Relaxed structures: amorphous SiO2/HfO2 with an oxide layer of 50% Li and 50% Zr

Each slab has the added oxide between SiO2 below and HfO2 above. Learned potentials melted, quenched and relaxed it. DFT then relaxed only its middle, for up to 12 steps.

A slab (Hf24Li4O106Si24Zr4), relaxed in r2SCAN:
162
Lattice="10.5 0 0 0 10.5 0 0 0 28" pbc="T T F"
O 5.556 5.339 5.113
O 2.915 6.08 5.139
O 4.749 7.971 5.233
O 3.831 10.454 5.152
O 6.627 9.704 5.256
O 1.243 9.675 5.387
Si 4.431 6.442 5.618
O 7.293 3.114 5.665
O 9.223 9.119 5.655
Si 5.069 9.499 5.692
O 1.045 4.351 5.773
O 0.517 7.113 5.772
Si 2.395 0.167 5.95
O 1.891 1.73 6.005
Si 1.555 5.878 6.029
O 9.864 2.401 6.076
Si 6.113 4.17 6.111
Si 0.204 8.68 6.163
Si 7.862 9.688 6.333
Si 0.844 2.901 6.51
Si 8.362 2.306 6.642
O 4.822 3.277 6.583
O 8.015 0.734 6.821
O 4.457 6.346 7.232
O 5.171 9.845 7.291
O 6.718 4.893 7.45
O 2.683 10.059 7.437
O 7.599 8.615 7.548
O 1.917 5.953 7.61
O 0.293 8.938 7.77
O 8.348 3.036 8.113
O 0.941 3.118 8.123
Si 4.509 2.993 8.163
Si 3.371 5.82 8.295
Si 4.021 10.445 8.272
O 3.85 1.557 8.362
Si 7.117 3.914 8.693
O 3.652 4.265 8.712
O 0.47 0.714 8.8
O 5.907 2.898 8.974
Si 7.858 8.798 9.169
Si 0.304 9.637 9.208
Si 0.742 2.16 9.414
O 9.202 9.601 9.61
O 3.307 6.548 9.719
O 8.007 7.291 9.694
O 4.162 9.956 9.804
O 7.518 4.734 10.012
O 6.746 9.701 9.963
O 1.392 9.078 10.228
O 5.643 6.641 10.475
O 10.082 2.518 10.557
Si 7.182 6.227 10.571
Li 8.584 1.116 10.681
O 1.835 1.925 10.672
Si 5.475 10.23 10.854
Si 4.232 5.962 11.012
O 5.626 1.257 11.305
O 4.434 4.443 11.289
Li 3.462 2.915 11.435
Zr 2.939 8.661 11.59
Si 0.53 1.761 11.773
O 10.219 0.331 11.869
O 4.993 9.232 12.013
O 7.571 6.421 12.113
O 3.528 6.878 12.15
O 8.055 1.359 12.599
Li 6.638 8.242 12.831
Zr 6.119 2.445 12.99
Si 9.047 0.16 13.068
O 0.953 2.194 13.213
O 4.026 2.663 13.213
O 2.062 9.107 13.198
O 8.305 9.211 13.205
O 9.434 5.101 13.421
Si 7.91 5.579 13.485
O 6.902 4.287 13.56
O 2.135 4.653 14.058
Si 3.283 3.527 14.377
O 9.905 0.105 14.482
O 6.243 1.341 14.544
O 10.435 7.333 14.543
O 7.644 6.769 14.609
Zr 0.333 5.185 14.814
Hf 1.437 8.636 15.069
Hf 0.761 1.585 15.226
Zr 8.728 8.478 15.153
O 10.085 3.291 15.293
O 4.502 4.026 15.329
O 2.533 2.607 15.535
Li 6.141 5.005 15.59
O 2.615 7.315 15.755
O 2.08 10.438 15.818
O 7.264 9.77 15.879
Si 6.705 0.799 15.991
O 10.266 8.772 16.618
O 7.7 1.802 16.795
O 7.586 4.685 16.843
O 5.334 1.111 16.921
O 10.345 5.227 16.865
O 10.46 1.617 17.066
Hf 9.062 3.386 17.2
Hf 3.829 3.534 17.228
O 4.54 8.73 17.212
O 5.024 5.413 17.266
Hf 3.537 0.025 17.472
Hf 3.576 6.862 17.513
O 2.53 4.892 17.774
O 2.776 1.931 18.037
O 1.82 7.244 18.442
Hf 6.576 5.146 18.54
O 7.143 7.064 18.466
O 1.898 10.055 18.512
Hf 0.733 5.456 18.638
Hf 0.323 8.705 18.59
Hf 6.051 8.693 18.724
Hf 0.918 1.425 18.758
Hf 6.489 1.646 18.767
O 7.208 10.321 18.773
O 5.042 3.334 18.87
O 7.699 3.304 18.947
O 10.405 3.469 18.945
O 4.655 0.003 19.186
O 9.934 6.939 19.178
O 4.602 7.117 19.237
O 10.022 10.474 19.214
O 0.688 1.704 20.799
O 5.938 1.704 20.797
O 0.69 5.204 20.801
O 5.939 5.205 20.799
O 0.692 8.699 20.804
O 5.94 8.702 20.8
O 3.412 1.712 20.993
O 8.661 1.703 20.991
O 3.41 5.214 20.995
O 8.662 5.207 20.995
O 3.412 8.709 20.994
O 8.663 8.703 20.994
Hf 4.526 3.462 21.281
Hf 9.777 3.455 21.282
Hf 4.529 6.961 21.283
Hf 9.781 6.955 21.286
Hf 4.527 10.46 21.28
Hf 9.777 10.454 21.282
Hf 1.941 1.71 22.383
Hf 7.189 1.703 22.381
Hf 1.941 5.21 22.387
Hf 7.192 5.204 22.384
Hf 1.944 8.708 22.388
Hf 7.193 8.703 22.384
O 0.645 3.46 22.757
O 3.088 3.462 22.807
O 5.895 3.458 22.755
O 8.337 3.452 22.805
O 0.65 6.955 22.762
O 3.093 6.962 22.814
O 5.9 6.956 22.757
O 8.341 6.956 22.812
O 0.646 10.46 22.756
O 3.087 10.461 22.805
O 5.894 10.458 22.755
O 8.337 10.454 22.806

A slab (Hf24Li4O106Si24Zr4), relaxed in r2SCAN:
162
Lattice="10.5 0 0 0 10.5 0 0 0 28" pbc="T T F"
O 7.792 6.409 5.155
O 9.318 0.576 5.269
O 4.4 3.028 5.345
O 6.5 4.325 5.308
O 5.131 6.697 5.263
O 0.735 9.336 5.293
O 9.634 3.344 5.439
O 1.735 3.892 5.53
O 7.236 1.981 5.594
O 10.344 5.91 5.646
O 2.828 7.731 5.552
Si 6.416 5.857 5.73
Si 8.843 1.992 5.929
Si 5.953 2.95 5.91
O 9.013 8.357 5.909
Si 0.259 4.372 6.05
Si 9.833 9.723 6.005
Si 9.035 6.769 6.111
Si 2.049 9.017 6.15
Si 3.193 3.701 6.258
O 2.794 10.474 6.258
Si 3.943 6.858 6.366
O 3.531 5.275 6.739
O 3.059 2.506 7.381
O 6.294 5.914 7.359
O 9.304 1.963 7.498
O 5.747 2.725 7.499
Si 2.815 0.906 7.61
O 4.352 7.884 7.602
O 1.593 8.544 7.633
O 9.842 10.011 7.605
O 0.318 4.396 7.677
O 8.743 6.346 7.683
Si 10.226 0.905 8.332
O 1.346 0.961 8.301
O 3.918 0.04 8.495
Si 7.461 5.685 8.461
O 7.516 4.09 8.778
Si 6.225 3.133 8.947
Si 4.211 8.937 8.854
Si 0.546 4.929 9.214
O 0.81 6.54 9.19
Si 1.511 8.001 9.156
O 6.634 1.78 9.705
O 3.055 8.106 9.707
O 5.1 3.933 9.774
O 7.222 6.587 9.772
O 5.544 9.1 9.75
O 9.775 0.689 9.863
O 1.835 4.386 10.064
O 9.78 4.371 10.127
O 0.747 9.009 10.126
O 8.682 8.841 10.3
Si 9.949 9.781 10.678
Si 7.894 7.556 10.886
Si 6.901 1.761 11.297
O 0.608 2.555 11.415
Si 9.663 3.321 11.393
Si 4.75 3.794 11.367
Si 5.689 9.384 11.365
O 8.426 2.288 11.511
O 3.39 2.848 11.46
Si 1.927 3.529 11.464
O 6.537 0.257 11.771
O 8.848 6.67 11.808
Li 3.922 7.091 11.81
O 6.745 8.214 11.844
O 5.941 2.858 12.019
O 4.543 5.188 12.087
O 4.322 9.126 12.088
O 10.173 10.051 12.256
O 9.566 4.157 12.809
O 1.787 4.286 12.913
Li 3.495 4.897 13.606
Zr 8.806 5.962 13.641
O 3.442 6.943 13.844
Li 3.749 9.37 13.757
Li 7.275 8.932 13.895
O 0.02 6.757 14.104
O 7.071 6.795 14.078
Zr 0.142 10.411 14.158
O 0.501 1.848 14.252
Zr 0.44 3.767 14.454
O 1.779 9.231 14.721
Hf 5.27 6.833 14.789
O 5.446 9.081 14.756
O 8.925 9.733 14.836
Hf 1.78 7.085 14.911
O 5.069 4.915 15.227
O 9.173 4.556 15.275
O 1.798 5.009 15.512
Si 5.467 9.301 16.371
O 0.318 0.187 16.543
O 2.859 7.54 16.538
O 8.009 7.66 16.583
O 5.369 7.616 16.701
O 7.189 2.62 16.805
O 3.736 2.654 16.835
O 0.287 8.094 16.756
Hf 8.96 9.366 16.817
O 0.322 3.139 16.852
Hf 5.471 3.842 16.889
O 4.058 10.047 16.867
O 6.832 10.065 16.892
Zr 1.966 9.455 16.973
Hf 8.728 4.041 17.186
Hf 2.272 4.119 17.341
O 6.938 5.123 17.512
O 4.114 5.119 17.788
O 9.274 5.667 18.212
O 8.969 0.393 18.261
Hf 0.237 1.563 18.252
Hf 3.763 6.995 18.317
Hf 7.336 6.957 18.259
O 2.015 0.421 18.405
Hf 7.116 1.283 18.432
O 1.774 5.717 18.388
Hf 3.876 1.326 18.47
Hf 0.233 6.976 18.456
O 5.494 2.841 18.808
O 9.037 2.85 18.823
O 2.057 8.269 18.823
O 5.48 0.318 18.915
O 1.979 2.866 18.883
O 9.008 8.212 18.862
O 5.543 7.794 18.982
O 0.263 1.708 20.515
O 3.76 1.709 20.515
O 7.261 1.709 20.516
O 0.263 6.959 20.507
O 3.764 6.96 20.507
O 7.264 6.96 20.508
O 0.263 4.235 20.705
O 3.76 4.234 20.702
O 7.262 4.236 20.704
O 0.263 9.486 20.704
O 3.768 9.488 20.704
O 7.266 9.489 20.701
Hf 2.011 3.117 20.997
Hf 5.51 3.12 20.994
Hf 9.011 3.12 20.996
Hf 2.015 8.372 20.987
Hf 5.516 8.372 20.988
Hf 9.013 8.371 20.99
Hf 0.263 0.455 22.098
Hf 3.765 0.455 22.098
Hf 7.265 0.456 22.098
Hf 0.264 5.707 22.092
Hf 3.762 5.708 22.09
Hf 7.263 5.708 22.092
O 2.011 1.748 22.473
O 5.508 1.752 22.471
O 9.015 1.75 22.471
O 2.013 4.558 22.522
O 5.511 4.562 22.516
O 9.012 4.56 22.519
O 2.011 7 22.46
O 5.513 7.003 22.462
O 9.016 7.001 22.464
O 2.016 9.806 22.517
O 5.518 9.808 22.519
O 9.011 9.807 22.522

A slab (Hf24Li4O106Si24Zr4), relaxed in r2SCAN:
162
Lattice="10.5 0 0 0 10.5 0 0 0 28" pbc="T T F"
O 3.676 7.601 5.002
O 3.082 10.198 5.135
O 5.307 5.463 5.217
O 2.122 2.226 5.298
O 2.661 4.949 5.292
O 0.123 4.007 5.493
O 5.762 9.239 5.508
Si 3.829 6.07 5.599
O 0.396 0.261 5.726
O 7.292 7.121 5.742
Si 4.127 9.036 5.681
O 7.866 4.524 5.75
O 8.358 9.813 5.805
Si 1.979 0.696 5.874
O 8.884 2.026 5.851
Si 1.704 3.715 5.855
Si 6.698 5.622 6.098
Si 9.169 3.607 6.176
Si 7.172 8.71 6.174
Si 9.377 0.523 6.304
O 3.804 6.419 7.181
O 4.008 9.13 7.297
O 2.336 0.606 7.469
O 1.901 3.538 7.457
O 6.119 5.39 7.649
O 9.402 3.874 7.761
O 7.287 8.563 7.808
O 9.405 0.626 7.931
O 8.967 6.445 8.044
Si 3.455 10.267 8.293
Si 4.685 5.792 8.373
Si 9.754 5.168 8.666
O 0.86 5.498 8.718
Si 8.414 7.812 8.719
O 4.608 0.813 8.815
Si 2.067 4.37 8.809
O 3.638 4.748 9.046
Si 8.854 0.943 9.444
O 7.242 1.202 9.383
O 9.758 8.416 9.364
O 4.967 6.939 9.475
O 2.672 9.662 9.563
Si 5.803 0.592 9.911
O 9.861 2.114 9.95
O 1.75 3.318 9.966
O 7.463 7.441 10.019
O 5.852 9.481 10.035
O 9.366 4.817 10.197
Si 5.929 7.895 10.362
O 9.025 10.367 10.664
Si 0.74 2.364 10.751
Si 9.798 8.963 10.92
Si 2.122 10.031 11.039
O 1.53 1.048 11.177
O 5.4 1.27 11.324
O 0.856 9.073 11.348
Si 10.085 4.754 11.636
O 5.575 7.789 11.934
O 0.335 3.332 12.032
O 0.591 5.944 11.964
O 9.162 8.073 12.105
O 3.295 9.827 12.085
O 6.41 3.668 12.704
O 8.837 4.949 12.707
O 3.343 3.435 12.813
Li 7.327 7.753 12.773
Hf 4.944 2.329 12.939
O 8.557 2.31 13.122
Zr 4.741 9.19 13.294
Si 7.861 3.782 13.354
Zr 10.208 6.924 13.519
O 6.66 9.306 13.83
O 9.479 10.3 13.964
O 4.714 0.68 14.198
Si 9.145 1.329 14.274
Hf 2.087 3.791 14.268
O 0.524 5.128 14.597
O 8.434 7.256 14.604
O 3.566 8.391 14.678
O 5.849 5.89 14.907
O 10.358 2.124 15.011
O 5.259 3.065 15.046
O 7.884 4.11 14.956
O 0.696 7.64 14.997
O 2.573 2.126 15.082
Zr 8.123 9.276 15.147
O 7.862 1.119 15.337
O 3.383 4.88 15.421
Si 4.996 4.671 15.474
Li 9.777 3.925 15.775
Si 3.083 8.981 16.089
O 2.202 10.365 16.068
Hf 4.114 1.127 16.179
Zr 7.496 6.242 16.189
Hf 7.033 2.622 16.366
Hf 0.897 6.154 16.368
Hf 1.119 1.555 16.542
O 6.741 8.131 16.47
O 1.144 3.785 16.719
O 4.435 9.608 16.828
O 5.859 4.463 16.931
O 9.522 6.029 16.888
O 9.138 9.4 16.895
O 2.324 7.884 17.003
O 8.688 3.275 17.185
O 5.674 1.569 17.334
O 2.81 2.033 17.631
O 10.465 1.106 18.139
O 1.788 5.834 18.284
O 7.098 6.431 18.303
Hf 5.824 8.216 18.299
Hf 2.174 3.836 18.519
O 4.548 6.605 18.55
Hf 9.296 9.908 18.72
O 8.005 1.024 18.872
Hf 9.139 2.601 18.942
Hf 5.724 5.01 18.947
Hf 2.407 7.668 19.017
Li 8.864 5.994 19.13
Li 6.136 1.077 19.347
O 4.06 3.909 19.332
O 0.595 8.72 19.309
O 7.454 8.955 19.29
O 0.453 3.527 19.422
O 7.46 3.825 19.416
O 3.998 8.852 19.365
O 2.274 5.163 21.024
O 5.777 5.166 21.026
O 9.265 5.164 21.027
O 2.272 10.412 21.019
O 5.772 10.414 21.014
O 9.263 10.413 21.016
O 2.277 2.634 21.213
O 5.773 2.637 21.218
O 9.272 2.638 21.215
O 2.275 7.884 21.215
O 5.778 7.884 21.218
O 9.274 7.884 21.215
Hf 0.525 3.751 21.505
Hf 4.025 3.751 21.506
Hf 7.523 3.754 21.509
Hf 0.524 8.999 21.501
Hf 4.027 8.998 21.499
Hf 7.525 9 21.499
Hf 2.274 1.162 22.602
Hf 5.773 1.16 22.602
Hf 9.271 1.163 22.602
Hf 2.276 6.414 22.607
Hf 5.777 6.413 22.612
Hf 9.274 6.414 22.611
O 0.525 2.307 23.025
O 4.022 2.306 23.032
O 7.523 2.309 23.032
O 0.526 5.117 22.979
O 4.025 5.116 22.981
O 7.522 5.117 22.989
O 0.525 7.56 23.03
O 4.026 7.559 23.03
O 7.527 7.562 23.034
O 0.517 10.367 22.972
O 4.027 10.364 22.972
O 7.52 10.367 22.973

A slab (Hf24Li4O106Si24Zr4), relaxed in r2SCAN:
162
Lattice="10.5 0 0 0 10.5 0 0 0 28" pbc="T T F"
O 2.317 4.683 5.031
O 4.77 3.497 5.224
O 10.159 4.002 5.193
O 4.715 6.122 5.302
O 7.372 3.883 5.583
Si 3.841 4.795 5.623
O 1.594 2.268 5.805
Si 1.159 3.825 5.819
O 6.919 7.622 5.835
O 6.469 1.469 6.057
Si 6.066 3.047 6.107
Si 8.874 3.632 6.145
O 2.811 0.039 6.177
O 8.157 9.908 6.178
Si 5.41 7.195 6.311
O 8.982 2.022 6.438
O 4.389 8.449 6.38
O 9.612 7.793 6.592
Si 7.846 0.887 6.734
Si 8.081 8.376 6.719
Si 2.26 1.358 6.954
Si 3.17 9.232 7.07
O 3.602 4.779 7.222
O 1.856 8.238 7.237
O 1.033 4.197 7.406
O 8.996 4.578 7.467
O 5.712 3.369 7.679
Si 0.318 7.854 7.713
O 3.384 2.216 7.766
O 5.585 6.609 7.827
O 1.217 0.791 8.056
Si 4.162 3.597 8.165
O 7.768 0.681 8.319
Si 10.361 4.846 8.32
O 7.567 8.204 8.278
O 3.718 9.927 8.447
O 0.245 6.421 8.486
O 10.392 9.069 8.689
Si 6.28 7.536 9.001
Si 0.624 10.388 9.213
O 5.576 0.916 9.555
O 5.456 8.706 9.747
Si 4.657 10.11 9.732
Si 7.163 1.109 9.758
O 4.225 3.731 9.778
O 10.153 4.249 9.829
O 10.098 0.825 9.987
O 7.541 2.635 10.191
O 6.631 6.557 10.205
O 1.654 9.714 10.249
O 7.662 0.119 10.961
O 3.898 10.431 11.126
Zr 8.782 3.756 11.204
Si 4.396 3.71 11.408
Si 2.373 10.172 11.613
Zr 9.468 0.19 11.72
Si 6.421 6.089 11.733
O 5.165 5.08 11.806
O 2.885 3.64 11.977
O 7.885 5.417 11.959
O 1.498 0.949 12.135
O 5.316 2.559 12.202
O 9.55 2.146 12.269
O 10.246 8.905 12.341
Zr 1.143 2.914 12.588
Li 9.417 6.339 12.725
O 2.417 9.034 12.725
O 6.111 7.241 12.848
O 10.09 4.402 12.962
Si 5.975 2.542 13.712
O 7.25 3.543 13.768
Si 9.914 8.753 13.915
O 8.977 10.165 13.967
O 6.738 1.081 14.225
O 3.751 7.123 14.205
O 9.123 7.427 14.201
Si 5.36 7.094 14.302
O 1.446 2.697 14.427
Zr 2.83 8.829 14.622
O 3.583 0.182 14.657
Hf 9.03 3.816 14.659
O 4.772 2.753 14.775
Li 5.434 10.332 14.901
Si 8.191 0.697 14.955
O 5.863 5.73 15
O 0.687 8.902 15.01
O 9.153 1.955 15.182
O 5.622 8.44 15.278
Hf 3.025 1.946 15.44
O 10.069 5.106 15.779
Li 9.126 6.879 15.871
O 7.988 10.426 16.352
O 1.292 0.701 16.58
O 7.784 3.933 16.636
O 2.309 3.558 16.827
O 2.961 8.963 16.814
Hf 6.139 5.159 16.854
O 7.324 6.91 17.019
O 1.52 6.856 17.084
O 3.765 1.482 17.214
Hf 0.899 4.952 17.233
Hf 0.884 9.084 17.179
Hf 5.795 8.33 17.353
O 4.695 6.569 17.454
O 9.664 8.107 17.542
O 5.816 10.353 17.704
Si 0.606 1.432 17.85
Li 5.739 1.901 17.808
O 10.29 2.837 17.787
O 5.092 3.79 17.777
O 10.081 0.203 18.262
Hf 8.038 10.447 18.344
Hf 8.508 3.608 18.491
Hf 3.025 7.148 18.468
Hf 3.431 3.174 18.561
O 9.818 5.268 18.574
Hf 8.561 6.881 18.62
Hf 3.898 0.039 18.656
O 7.509 1.802 18.845
O 4.484 8.581 18.939
O 1.786 1.64 18.988
O 2.274 5.154 18.955
O 7.22 5.192 18.97
O 7.306 8.622 18.968
O 1.743 8.755 19.027
O 4.59 1.691 19.455
O 3.096 3.446 20.664
O 8.347 3.443 20.667
O 8.344 6.942 20.666
O 3.092 6.953 20.662
O 3.098 10.445 20.66
O 8.349 10.438 20.668
O 0.571 3.446 20.856
O 5.823 3.445 20.861
O 0.567 6.947 20.856
O 5.819 6.945 20.858
O 0.572 10.445 20.855
O 5.824 10.444 20.861
Hf 1.689 1.696 21.145
Hf 1.685 5.198 21.147
Hf 1.688 8.696 21.144
Hf 6.939 1.694 21.154
Hf 6.936 5.196 21.152
Hf 6.937 8.694 21.151
Hf 4.351 3.444 22.248
Hf 9.603 3.443 22.249
Hf 4.348 6.946 22.247
Hf 9.601 6.944 22.248
Hf 4.351 10.443 22.246
Hf 9.606 10.442 22.247
O 3.06 1.697 22.617
O 8.312 1.696 22.623
O 3.056 5.2 22.617
O 8.31 5.196 22.622
O 3.059 8.701 22.618
O 8.31 8.693 22.624
O 0.252 1.693 22.669
O 5.5 1.694 22.674
O 0.25 5.195 22.671
O 5.497 5.195 22.674
O 0.252 8.695 22.671
O 5.499 8.692 22.674

A slab (Hf24Li4O106Si24Zr4), relaxed in r2SCAN:
162
Lattice="10.5 0 0 0 10.5 0 0 0 28" pbc="T T F"
O 1.498 8.148 5.02
O 4.139 8.991 5.149
O 9.318 9.075 5.121
O 3.448 6.298 5.439
O 6.758 9.815 5.389
Si 2.994 7.885 5.623
Si 0.307 8.926 5.811
O 0.81 10.486 5.914
Si 8.231 9.89 6.048
Si 5.265 9.789 6.075
O 5.073 0.924 6.25
O 8.931 0.849 6.439
O 4.364 3.748 6.48
O 0.397 2.699 6.692
Si 3.603 5.219 6.7
Si 0.012 1.104 6.802
Si 4.455 2.186 7.087
O 2.082 4.79 7.131
O 2.825 8.132 7.23
O 10.45 8.149 7.229
O 2.952 1.601 7.285
O 5.263 8.869 7.453
O 8.076 9.159 7.481
Si 1.056 3.74 7.8
O 4.382 6.175 7.808
O 8.307 6.559 7.9
Si 4.171 7.804 8.089
Si 9.045 8.014 8.059
O 0.596 0.721 8.3
O 5.297 2.321 8.486
Si 2.056 1.378 8.618
O 6.665 4.502 8.601
O 10.365 4.466 8.607
O 1.822 2.922 9.028
Si 7.594 5.746 9.14
O 2.955 0.395 9.506
Si 6.022 3.294 9.547
O 9.509 8.257 9.597
O 3.932 8.374 9.619
O 6.636 6.748 10.024
O 7.891 10.214 9.957
O 7.047 2.235 10.242
Si 10.197 4.714 10.211
O 8.66 5.274 10.236
Si 3.952 9.889 10.288
O 5.409 0.056 10.444
Si 6.871 0.701 10.728
Si 8.834 9.156 10.733
O 5.054 3.782 10.797
O 0.804 5.614 10.828
O 10.036 3.221 10.913
Li 2.253 6.537 10.971
Si 6.833 7.085 11.618
O 1.542 1.726 11.792
O 8.039 8.186 11.774
O 3.236 9.941 11.758
O 9.738 10.001 11.785
O 5.484 7.819 12.113
Si 0.232 2.623 12.211
O 7.362 0.656 12.291
Si 2.774 0.881 12.422
O 4.125 1.822 12.4
Si 4.622 3.394 12.351
O 7.25 5.909 12.627
O 2.692 7.186 12.662
O 3.292 4.237 12.815
Si 8.862 0.361 12.906
O 9.726 1.72 13.113
O 0.651 3.88 13.179
O 5.785 3.721 13.407
O 0.034 7.11 13.616
Li 8.895 8.089 13.64
Zr 4.395 7.77 13.735
Si 1.609 7.129 13.839
O 2.377 0.427 13.913
Si 2.101 4.127 13.904
O 8.731 10.096 14.302
Zr 6.833 5.101 14.415
O 1.767 5.604 14.578
O 5.268 6.355 14.683
O 2.186 8.168 14.935
O 5.022 9.253 14.938
O 2.185 3.025 15.036
O 8.645 4.056 15
Zr 9.987 5.568 15.01
O 8.432 6.791 15.136
Li 6.954 0.182 15.207
Zr 3.85 0.414 15.243
O 5.293 1.667 15.249
Li 10.287 0.223 15.299
O 10.448 1.726 16.65
O 6.635 4.365 16.62
O 0.055 6.893 16.634
O 0.1 4.333 16.724
O 7.179 1.795 16.843
O 10.482 9.442 16.762
O 7.069 9.534 16.81
O 3.364 1.637 16.863
O 3.532 7.061 16.922
O 3.398 9.617 16.868
Hf 5.233 2.806 17.012
Hf 8.801 2.928 16.997
O 3.554 4.142 16.964
O 6.864 7.057 16.999
Hf 8.669 8.048 17.017
Hf 1.746 2.939 17.066
Hf 1.759 8.138 17.061
Hf 5.229 8.169 17.186
Hf 10.472 0.266 18.34
Hf 7.098 0.33 18.363
Hf 6.883 5.514 18.351
Hf 0.034 5.564 18.383
Hf 3.513 5.551 18.368
Hf 3.416 0.335 18.478
O 5.26 1.369 18.476
O 8.78 6.637 18.474
O 1.656 1.441 18.578
O 8.836 1.429 18.605
O 1.706 6.684 18.553
O 8.689 4.114 18.652
O 5.204 6.662 18.701
O 1.679 4.136 18.791
O 5.309 4.095 18.835
O 8.753 9.346 18.776
O 1.737 9.368 18.789
O 5.212 9.368 18.805
O 3.489 5.24 20.478
O 6.971 5.243 20.479
O 10.489 5.244 20.474
O 3.473 10.487 20.474
O 6.993 10.489 20.479
O 10.488 10.495 20.48
O 3.482 2.711 20.661
O 6.978 2.717 20.667
O 10.483 2.721 20.677
O 3.486 7.963 20.669
O 6.989 7.967 20.677
O 10.488 7.967 20.667
Hf 1.736 3.834 20.958
Hf 5.228 3.836 20.962
Hf 8.73 3.832 20.96
Hf 1.737 9.085 20.96
Hf 5.236 9.078 20.958
Hf 8.739 9.086 20.966
Hf 3.48 1.247 22.055
Hf 10.484 1.248 22.063
Hf 6.98 1.25 22.058
Hf 3.485 6.496 22.061
Hf 6.984 6.496 22.063
Hf 10.488 6.5 22.057
O 1.737 5.207 22.429
O 5.23 5.204 22.44
O 8.733 5.207 22.426
O 1.732 10.456 22.435
O 5.23 10.456 22.422
O 8.738 10.458 22.437
O 1.737 2.399 22.486
O 5.228 2.397 22.486
O 8.726 2.397 22.485
O 1.735 7.649 22.487
O 5.234 7.646 22.489
O 8.74 7.647 22.489

A slab (Hf24Li4O106Si24Zr4), relaxed in r2SCAN:
162
Lattice="10.5 0 0 0 10.5 0 0 0 29" pbc="T T F"
O 9.98 6.447 5.485
O 8.835 9.25 5.505
O 1.002 4.284 5.831
O 8.344 1.584 5.912
Si 9.176 7.733 6.123
O 3.7 4.014 6.248
O 8.813 4.104 6.226
O 4.013 0.08 6.286
Si 10.143 5.045 6.325
O 7.734 7.048 6.315
O 5.351 8.254 6.279
Si 8.335 0.041 6.434
O 2.123 1.965 6.351
O 6.27 3.27 6.497
Si 7.845 2.907 6.747
Si 2.203 3.553 6.657
O 1.362 9.98 6.71
O 6.756 10.362 6.774
Si 2.582 0.539 6.939
O 5.545 5.747 6.867
Si 5.262 9.753 6.903
Si 6.294 7.138 6.996
Si 5.084 4.227 7.065
O 10.095 8.07 7.42
O 9.394 0.018 7.689
Si 0.196 9.522 7.775
O 10.331 5.324 7.927
O 1.98 3.914 8.245
O 7.871 2.614 8.362
O 2.798 0.661 8.538
O 6.611 7.559 8.544
O 4.989 9.603 8.49
O 4.756 4.007 8.634
Si 0.583 4.335 8.974
O 10.26 2.956 9.147
O 0.914 9.46 9.224
Si 5.978 8.77 9.499
Si 8.784 2.701 9.671
Si 2.22 10.254 9.729
O 3.11 8.978 10.042
Si 5.296 3.608 10.123
O 6.872 9.972 10.145
O 6.023 2.13 10.404
O 0.871 5.057 10.353
O 8.498 4.043 10.468
O 6.164 4.959 10.458
O 8.525 1.416 10.615
O 5.279 8.031 10.796
Li 1.117 6.746 10.922
Si 7.014 0.89 10.969
O 2.04 0.6 11.111
O 4.045 3.534 11.18
Si 7.508 4.901 11.37
Si 3.803 8.396 11.357
Li 0.936 4.043 11.835
O 8.459 6.146 11.874
O 2.789 7.267 11.889
O 3.853 9.662 12.428
Si 2.685 0.292 12.575
O 6.878 0.581 12.561
Si 3.687 3.35 12.724
O 6.993 4.145 12.675
O 9.838 4.087 12.869
O 3.37 1.707 13.106
O 2.433 4.283 13.112
Si 9.447 5.698 13.131
O 0.385 6.453 13.167
O 4.507 6.158 13.637
O 1.601 10.255 13.642
O 0.095 1.774 13.731
Hf 2.452 6.335 13.665
O 4.855 3.469 13.867
O 9.389 9.97 14.041
Si 9.742 3.073 14.151
Hf 7.433 10.262 14.344
Si 0.235 0.283 14.377
O 6.769 8.434 14.45
O 8.496 5.642 14.452
O 8.251 2.683 14.63
Hf 6.862 4.182 14.598
O 3.106 7.945 14.831
Zr 5.107 7.384 14.963
Zr 4.458 1.985 15.226
O 10.492 3.865 15.328
O 5.629 0.365 15.398
Li 8.028 7.138 15.543
O 2.238 5.792 15.735
O 6.228 5.772 15.738
O 2.567 2.369 15.833
O 0.468 0.339 15.997
O 5.927 2.943 16.093
O 8.001 0.031 16.397
Zr 1.555 4.08 16.408
Hf 2.502 7.689 16.827
O 2.991 9.638 16.909
O 4.514 7.14 17.075
O 0.552 7.884 17.168
Hf 6.339 0.886 17.341
Hf 2.222 0.829 17.374
O 7.463 7.528 17.403
O 4.266 1.552 17.538
O 0.559 2.313 17.532
Zr 9.582 0.7 17.683
O 7.952 2.086 17.721
Hf 6.101 6.07 17.765
O 0.316 5.035 17.948
O 8.046 5.056 17.968
O 2.632 4.013 18.321
O 6.089 9.845 18.552
O 0.918 10.387 18.561
Si 9.448 5.51 18.666
O 5.719 4.319 18.808
O 9.124 9.599 18.891
Hf 0.528 8.495 19.005
Hf 4.192 2.936 19.073
O 2.385 7.663 19.064
Hf 7.436 8.55 19.055
Hf 0.709 3.276 19.229
Hf 7.611 3.325 19.192
Li 4.26 8.279 19.286
O 9.472 6.957 19.44
O 6.032 1.909 19.525
O 2.433 1.838 19.558
O 9.574 1.86 19.588
O 6.021 7.072 19.58
O 9.435 4.362 19.831
O 0.704 2.989 21.215
O 4.203 2.987 21.219
O 7.707 2.992 21.221
O 0.709 8.238 21.228
O 4.218 8.241 21.226
O 7.713 8.243 21.231
O 0.709 0.464 21.41
O 4.209 0.465 21.416
O 7.71 0.468 21.422
O 0.709 5.717 21.414
O 4.209 5.718 21.414
O 7.709 5.718 21.421
Hf 2.458 1.583 21.7
Hf 5.958 1.583 21.707
Hf 9.46 1.583 21.704
Hf 2.46 6.833 21.709
Hf 5.961 6.835 21.713
Hf 9.461 6.837 21.714
Hf 0.707 4.247 22.799
Hf 4.205 4.247 22.8
Hf 7.707 4.248 22.805
Hf 0.711 9.501 22.806
Hf 4.21 9.499 22.808
Hf 7.711 9.501 22.812
O 2.457 0.151 23.232
O 5.957 0.15 23.236
O 9.464 0.152 23.233
O 2.456 2.958 23.169
O 5.956 2.958 23.174
O 9.458 2.959 23.173
O 2.458 5.397 23.23
O 5.955 5.397 23.236
O 9.46 5.398 23.234
O 2.463 8.209 23.178
O 5.961 8.211 23.183
O 9.461 8.21 23.186
